Relaxed structures: PtAl2 with Co on 2 of 7 Pt sites

The cell and atoms relaxed within their starting symmetry. The learned potential PET-MAD chose the sites of any additives.

The crystal (Al14Co2Pt5), relaxed in r2SCAN:
{"group": "P-1", "cell": {"a": 7.121, "b": 7.138, "c": 7.142, "alpha": 99.65, "beta": 99.4, "gamma": 99.79}, "sites": [["Al", "2i", 0.0341, 0.8362, 0.9005], ["Al", "2i", 0.1075, 0.4639, 0.6784], ["Al", "2i", 0.1816, 0.1059, 0.4486], ["Al", "2i", 0.2522, 0.7652, 0.2431], ["Al", "2i", 0.3191, 0.3771, 0.0392], ["Al", "2i", 0.4011, 0.033, 0.8361], ["Al", "2i", 0.476, 0.6912, 0.6195], ["Co", "2i", 0.2846, 0.0712, 0.1408], ["Pt", "1c", 0, 0.5, 0], ["Pt", "2i", 0.1444, 0.7871, 0.5718], ["Pt", "2i", 0.4302, 0.3571, 0.7136]]}
